Relaxed structures: Fm-3m Ag(111) on I-42d CuAlSe2(103)

8 cells of Ag(111) on 1 of CuAlSe2(103), with [10-1] along [010]; the film is strained by +0.1% and −3.4% in the plane and +1.5% along its normal. The learned potential PET-MAD placed the film on the substrate, for up to three pairs of terminations. DFT then relaxed up to 6 Å on each side of the interface, with the rest of the substrate held and the rest of the film rigid, and the same atoms of each slab alone.

The interface (40 Ag, 16 Al, 16 Cu and 32 Se atoms), relaxed in r2SCAN+rVV10:
104
Lattice="5.5753 0 0 -2.7877 10.0129 0 0 0 50.4" pbc="T T F"
Se 4.118 0.871 7.509
Se 1.421 7.025 8.39
Al 2.247 9.253 8.718
Se 1.452 3.224 9.415
Cu 3.148 1.113 9.603
Al 2.392 5.332 9.676
Se -1.408 9.386 10.157
Cu 0.199 7.5 10.406
Se -1.244 5.587 10.967
Al 0.033 3.53 11.277
Se 4.177 1.663 11.714
Al 2.832 9.792 12.084
Se 1.409 7.893 12.474
Cu 2.787 5.924 12.773
Se 1.382 4.021 13.238
Cu 2.788 2.099 13.621
Se 1.394 0.169 13.998
Al 0 8.27 14.388
Se -1.382 6.349 14.771
Al 0 4.428 15.154
Se 4.181 2.516 15.544
Cu 0 0.585 15.921
Se 1.382 8.677 16.304
Cu 2.788 6.756 16.687
Se 1.394 4.825 17.064
Al 2.788 2.914 17.454
Se 1.405 0.992 17.837
Al 0 9.084 18.22
Se -1.394 7.173 18.61
Cu 0 5.242 18.987
Se 4.17 3.321 19.37
Cu 0 1.4 19.753
Se 1.394 9.482 20.13
Al 2.788 7.57 20.52
Se 1.405 5.649 20.903
Al 2.788 3.728 21.286
Se 1.394 1.816 21.676
Cu 0 9.898 22.053
Se -1.405 7.977 22.436
Cu 0 6.056 22.819
Se 4.181 4.125 23.196
Al 0 2.214 23.586
Se 4.193 0.293 23.969
Al 2.788 8.384 24.352
Se 1.394 6.473 24.742
Cu 2.788 4.542 25.119
Se 1.382 2.621 25.502
Cu 2.788 0.7 25.885
Se -1.394 8.782 26.262
Al 0.027 6.887 26.682
Se -1.371 4.963 27.016
Al 0.007 3.058 27.418
Se 4.199 1.119 27.735
Cu 2.744 9.169 28.195
Se 1.413 7.237 28.606
Cu 2.895 5.378 28.97
Se 1.408 3.496 29.344
Al 2.697 1.502 29.567
Se -1.306 9.511 30.003
Al 0.297 7.781 30.739
Se -1.366 5.964 30.903
Cu -0.155 3.943 31.161
Se 4.279 1.776 31.285
Cu 2.259 9.391 31.275
Ag 2.658 5.734 33.249
Ag -1.581 8.243 33.31
Ag 1.201 8.195 33.26
Ag 2.662 0.734 33.357
Ag 1.272 3.245 33.391
Ag -0.107 5.697 33.378
Ag 4.039 3.262 33.496
Ag -0.084 0.705 33.552
Ag -1.524 6.617 35.72
Ag 1.259 6.614 35.701
Ag -0.141 9.104 35.697
Ag 1.281 1.613 35.782
Ag 4.045 1.598 35.807
Ag -0.132 4.113 35.784
Ag 2.652 4.144 35.754
Ag 2.641 9.074 35.764
Ag -0.135 2.478 38.132
Ag 2.653 2.478 38.132
Ag 1.259 4.981 38.132
Ag 4.046 4.981 38.132
Ag -0.135 7.485 38.132
Ag 2.653 7.485 38.132
Ag -1.529 9.988 38.132
Ag 1.259 9.988 38.132
Ag -0.134 0.845 40.51
Ag 2.653 0.845 40.51
Ag 1.26 3.349 40.51
Ag 4.047 3.349 40.51
Ag -0.134 5.852 40.51
Ag 2.653 5.852 40.51
Ag -1.528 8.355 40.51
Ag 1.26 8.355 40.51
Ag 1.259 1.708 42.913
Ag 4.047 1.708 42.913
Ag -0.135 4.211 42.913
Ag 2.653 4.211 42.913
Ag -1.529 6.714 42.913
Ag 1.259 6.714 42.913
Ag -0.135 9.217 42.913
Ag 2.653 9.217 42.913

The slab of I-42d CuAlSe2(103) alone (16 Al, 16 Cu and 32 Se atoms), relaxed in r2SCAN+rVV10:
64
Lattice="5.5753 0 0 -2.7877 10.0129 0 0 0 38.4" pbc="T T F"
Se 4.118 0.871 7.072
Se 1.421 7.025 7.952
Al 2.247 9.253 8.281
Se 1.452 3.224 8.977
Cu 3.148 1.113 9.165
Al 2.392 5.332 9.239
Se -1.408 9.386 9.72
Cu 0.199 7.5 9.969
Se -1.244 5.587 10.53
Al 0.033 3.53 10.84
Se 4.177 1.663 11.277
Al 2.832 9.792 11.647
Se 1.409 7.893 12.037
Cu 2.787 5.924 12.335
Se 1.382 4.021 12.801
Cu 2.788 2.099 13.184
Se 1.394 0.169 13.561
Al 0 8.27 13.95
Se -1.382 6.349 14.334
Al 0 4.428 14.717
Se 4.181 2.516 15.107
Cu 0 0.585 15.483
Se 1.382 8.677 15.867
Cu 2.788 6.756 16.25
Se 1.394 4.825 16.627
Al 2.788 2.914 17.016
Se 1.405 0.992 17.4
Al 0 9.084 17.783
Se -1.394 7.173 18.172
Cu 0 5.242 18.549
Se 4.17 3.321 18.933
Cu 0 1.4 19.316
Se 1.394 9.482 19.693
Al 2.788 7.57 20.082
Se 1.405 5.649 20.466
Al 2.788 3.728 20.849
Se 1.394 1.816 21.238
Cu 0 9.898 21.615
Se -1.405 7.977 21.999
Cu 0 6.056 22.382
Se 4.181 4.125 22.759
Al 0 2.214 23.148
Se 4.193 0.293 23.532
Al 2.788 8.384 23.915
Se 1.394 6.473 24.304
Cu 2.788 4.542 24.681
Se 1.382 2.621 25.065
Cu 2.788 0.7 25.448
Se -1.394 8.782 25.825
Al 0.025 6.877 26.201
Se -1.384 4.972 26.597
Al 0.043 3.06 27.009
Se 4.184 1.163 27.349
Cu 2.781 9.255 27.811
Se 1.393 7.244 28.145
Cu 3.144 5.421 28.724
Se 1.443 3.506 28.895
Al 2.908 1.61 29.363
Al -0.549 7.315 29.511
Se -1.242 9.59 29.63
Cu -0.497 3.72 30.283
Cu 5.343 0.586 30.573
Se -1.519 5.793 30.881
Se 3.876 2.026 31.442

The strained slab of Fm-3m Ag(111) alone (40 Ag atoms), relaxed in r2SCAN+rVV10:
40
Lattice="5.5753 0 0 -2.7877 10.0129 0 0 0 23.04" pbc="T T F"
Ag -0.138 0.743 6.74
Ag 2.65 0.743 6.741
Ag 1.256 3.247 6.741
Ag 4.043 3.247 6.741
Ag -0.138 5.751 6.739
Ag 2.65 5.75 6.74
Ag -1.532 8.253 6.74
Ag 1.256 8.252 6.741
Ag 1.255 1.612 9.141
Ag 4.043 1.612 9.141
Ag -0.138 4.116 9.141
Ag 2.649 4.115 9.141
Ag -1.532 6.618 9.142
Ag 1.256 6.618 9.141
Ag -0.138 9.122 9.141
Ag 2.649 9.122 9.14
Ag -0.138 2.487 11.52
Ag 2.649 2.487 11.52
Ag 1.255 4.99 11.52
Ag 4.043 4.99 11.52
Ag -0.138 7.493 11.52
Ag 2.649 7.493 11.52
Ag -1.532 9.997 11.52
Ag 1.255 9.997 11.52
Ag -0.138 0.854 13.898
Ag 2.65 0.854 13.898
Ag 1.256 3.357 13.898
Ag 4.044 3.357 13.898
Ag -0.138 5.861 13.898
Ag 2.65 5.861 13.898
Ag -1.531 8.364 13.898
Ag 1.256 8.364 13.898
Ag 1.256 1.717 16.301
Ag 4.043 1.717 16.301
Ag -0.138 4.22 16.301
Ag 2.65 4.22 16.301
Ag -1.532 6.723 16.301
Ag 1.256 6.723 16.301
Ag -0.138 9.226 16.301
Ag 2.65 9.226 16.301

The interface (40 Ag, 16 Al, 16 Cu and 32 Se atoms), relaxed in r2SCAN+rVV10:
104
Lattice="5.5753 0 0 -2.7877 10.0129 0 0 0 50.4" pbc="T T F"
Se -1.741 9.312 7.62
Se -1.481 5.567 8.201
Cu 2.582 0.673 8.464
Cu -0.474 7.664 8.774
Se 4.288 1.742 9.484
Al -0.52 3.994 9.508
Al -2.702 9.728 9.708
Se 1.439 7.807 10.187
Cu 3.124 5.856 10.344
Se 1.383 4.074 10.931
Cu 2.736 2.078 11.31
Se 1.383 0.131 11.72
Al 0.034 8.25 12.065
Se -1.393 6.338 12.467
Al 0 4.428 12.861
Se 4.181 2.516 13.25
Cu 0 0.585 13.627
Se 1.382 8.677 14.011
Cu 2.788 6.756 14.394
Se 1.394 4.825 14.771
Al 2.788 2.914 15.161
Se 1.405 0.992 15.544
Al 0 9.084 15.927
Se -1.394 7.173 16.317
Cu 0 5.242 16.694
Se 4.17 3.321 17.077
Cu 0 1.4 17.46
Se 1.394 9.482 17.837
Al 2.788 7.57 18.227
Se 1.405 5.649 18.61
Al 2.788 3.728 18.993
Se 1.394 1.816 19.382
Cu 0 9.898 19.759
Se -1.405 7.977 20.143
Cu 0 6.056 20.526
Se 4.181 4.125 20.903
Al 0 2.214 21.293
Se 4.193 0.293 21.676
Al 2.788 8.384 22.059
Se 1.394 6.473 22.448
Cu 2.788 4.542 22.825
Se 1.382 2.621 23.209
Cu 2.788 0.7 23.592
Se -1.394 8.782 23.969
Al 0 6.87 24.358
Se 4.193 4.949 24.742
Al 0 3.028 25.125
Se 4.181 1.116 25.514
Cu 2.788 9.199 25.891
Se 1.375 7.284 26.297
Cu 2.838 5.411 26.684
Se 1.433 3.464 26.987
Al 2.771 1.518 27.407
Se -1.356 9.579 27.762
Al 0.047 7.678 28.275
Se -1.459 5.864 28.672
Cu -0.088 3.933 28.755
Se 4.228 1.965 29.243
Cu 2.624 9.918 29.53
Se 1.334 8.062 30.268
Se 1.353 4.306 30.653
Al 2.883 6.236 30.773
Al 2.812 2.431 31.13
Se 1.444 0.445 31.238
Ag 0.079 4.54 33.113
Ag -1.36 6.993 33.051
Ag 2.898 4.536 33.176
Ag 1.46 7.038 33.215
Ag 4.228 2.052 33.302
Ag 0.073 9.479 33.291
Ag 2.825 9.546 33.333
Ag 1.423 2.063 33.434
Ag 0.049 6.173 35.541
Ag 1.449 3.704 35.642
Ag 4.247 3.691 35.619
Ag 2.839 6.168 35.611
Ag -1.34 8.64 35.634
Ag 1.444 8.666 35.617
Ag 0.043 1.164 35.69
Ag 2.844 1.151 35.692
Ag 1.447 0.293 38.014
Ag 4.235 0.293 38.014
Ag 0.053 2.796 38.014
Ag 2.841 2.796 38.014
Ag -1.341 5.3 38.014
Ag 1.447 5.3 38.014
Ag 0.053 7.803 38.014
Ag 2.841 7.803 38.014
Ag 1.448 1.926 40.391
Ag 4.235 1.926 40.391
Ag 0.054 4.429 40.391
Ag 2.842 4.429 40.391
Ag -1.34 6.933 40.391
Ag 1.448 6.933 40.391
Ag 0.054 9.436 40.391
Ag 2.842 9.436 40.391
Ag 0.054 1.064 42.794
Ag 2.841 1.064 42.794
Ag 1.447 3.567 42.794
Ag 4.235 3.567 42.794
Ag 0.054 6.07 42.794
Ag 2.841 6.07 42.794
Ag -1.34 8.573 42.794
Ag 1.447 8.573 42.794

The slab of I-42d CuAlSe2(103) alone (16 Al, 16 Cu and 32 Se atoms), relaxed in r2SCAN+rVV10:
64
Lattice="5.5753 0 0 -2.7877 10.0129 0 0 0 38.4" pbc="T T F"
Se -1.741 9.312 7.007
Se -1.481 5.567 7.588
Cu 2.582 0.673 7.851
Cu -0.474 7.664 8.161
Se 4.288 1.742 8.871
Al -0.52 3.994 8.895
Al -2.702 9.728 9.095
Se 1.439 7.807 9.574
Cu 3.124 5.856 9.731
Se 1.383 4.074 10.318
Cu 2.736 2.078 10.698
Se 1.383 0.131 11.107
Al 0.034 8.25 11.452
Se -1.393 6.338 11.854
Al 0 4.428 12.248
Se 4.181 2.516 12.638
Cu 0 0.585 13.015
Se 1.382 8.677 13.398
Cu 2.788 6.756 13.781
Se 1.394 4.825 14.158
Al 2.788 2.914 14.548
Se 1.405 0.992 14.931
Al 0 9.084 15.314
Se -1.394 7.173 15.704
Cu 0 5.242 16.081
Se 4.17 3.321 16.464
Cu 0 1.4 16.847
Se 1.394 9.482 17.224
Al 2.788 7.57 17.614
Se 1.405 5.649 17.997
Al 2.788 3.728 18.38
Se 1.394 1.816 18.77
Cu 0 9.898 19.147
Se -1.405 7.977 19.53
Cu 0 6.056 19.913
Se 4.181 4.125 20.29
Al 0 2.214 20.68
Se 4.193 0.293 21.063
Al 2.788 8.384 21.446
Se 1.394 6.473 21.836
Cu 2.788 4.542 22.213
Se 1.382 2.621 22.596
Cu 2.788 0.7 22.979
Se -1.394 8.782 23.356
Al 0 6.87 23.745
Se 4.193 4.949 24.129
Al 0 3.028 24.512
Se 4.181 1.116 24.902
Cu 2.788 9.199 25.279
Se 1.376 7.288 25.671
Cu 2.802 5.382 26.123
Se 1.407 3.418 26.433
Al 2.836 1.519 26.823
Se -1.4 9.647 27.184
Al 0.039 7.79 27.629
Se -1.235 5.725 27.938
Cu 0.174 3.796 28.506
Se 4.167 1.907 28.759
Al 2.385 5.97 29.211
Cu 0.354 0.137 29.303
Se 1.462 8.087 29.5
Al 2.222 2.04 30.169
Se 1.424 4.278 30.51
Se 1.306 0.425 31.406
